Computed properties of In2Sb4O8BrCl (I4/mmm)

This crystal was derived from InSb2O4Br (P4/mmm; itself a constructed crystal) by replacing 50% of the Br by Cl in an ordered pattern.

Method
Structure relaxed by r2SCAN in the program VASP. Also run on that structure: the hybrid HSE06 (VASP). Relaxed separately: PBEsol (VASP).

Computing times, on virtual CPUs of a shared Intel Xeon server
Method | k-points | One run
r2SCAN (VASP) | 5×5×5 | 4 min on 2 CPUs
PBEsol (VASP) | 5×5×5 | 4 min on 1 CPU
rMS-RPBEl (VASP) | 5×5×5 | 7.6 min on 1 CPU
revTPSS (VASP) | 5×5×5 | 3.8 min on 4 CPUs
HSE06 (VASP) | 3×3×3 | 8.8 min on 16 CPUs
HSE12 (VASP) | 3×3×3 | 9.9 min on 16 CPUs
One run is the wall time to compute the 16-atom cell from scratch, at fixed geometry with those k-points, plus any analysis of its bands, orbitals and charges, which differs between methods.

Spin-orbit coupling is left out of the properties listed below, though the crystal holds Sb. The formation energy's elemental references include the Br2 molecule. Optical values are for the mean permittivity over polarisations, from direct transitions, broadened by 0.1 eV or more, and lack excitons, local fields and phonons. They have a k-mesh of their own (8×8×8), which can leave them a few per cent off. For HSE06 they come from the transitions of r2SCAN, all moved by the difference between the direct gaps, which can jump by a few tenths of an eV where that gap changes its k-point or its bands. The onset of absorption is not the band gap. In tests on known crystals, it was typically 23% too low in PBEsol and 8% too low in r2SCAN, but 9% too high with the hybrid HSE06. In tests on transparent crystals, the index at 589 nm was typically 11% too high in PBEsol and 6% too high in r2SCAN, and 3 or 4% off with the hybrid HSE06.

Structure
{"space_group": "I4/mmm (No. 139)", "abc_angstrom": [5.273, 5.273, 17.812], "angles": [90, 90, 90], "sites": [["O", "16m", 0.2499, 0.2499, 0.1746], ["Cl", "2a", 0, 0, 0], ["Br", "2b", 0, 0, 0.5], ["In", "4e", 0, 0, 0.25], ["Sb", "8g", 0, 0.5, 0.1147]]}

In has 8 O at 2.30 Å; Sb has 2 Br at 3.34, 2 Cl at 3.34 and 4 O at 2.15 Å.

Properties
Property | r2SCAN | HSE06 | PBEsol
Band gap (eV) | 1.26 | 1.77 | 0.75
Formation energy (eV/atom) | −1.525 | n/a | −1.440
Volume per atom (Å³) | 15.47 | n/a | 15.14
Onset of strong absorption (10 per μm), in eV | 3.29 | 3.79 | 2.93
Reflectance at 589 nm (%) | 19.8 | 17.4 | 23.1
Refractive index at 589 nm | 2.60 | 2.43 | 2.85

In r2SCAN the gap is indirect; the valence edge is mainly O p, Br p and Sb s; the conduction edge is mainly Sb p.

Stability
At 0 K, PBEsol finds it unstable, with imaginary vibration at the zone centre (down to 33i cm⁻¹).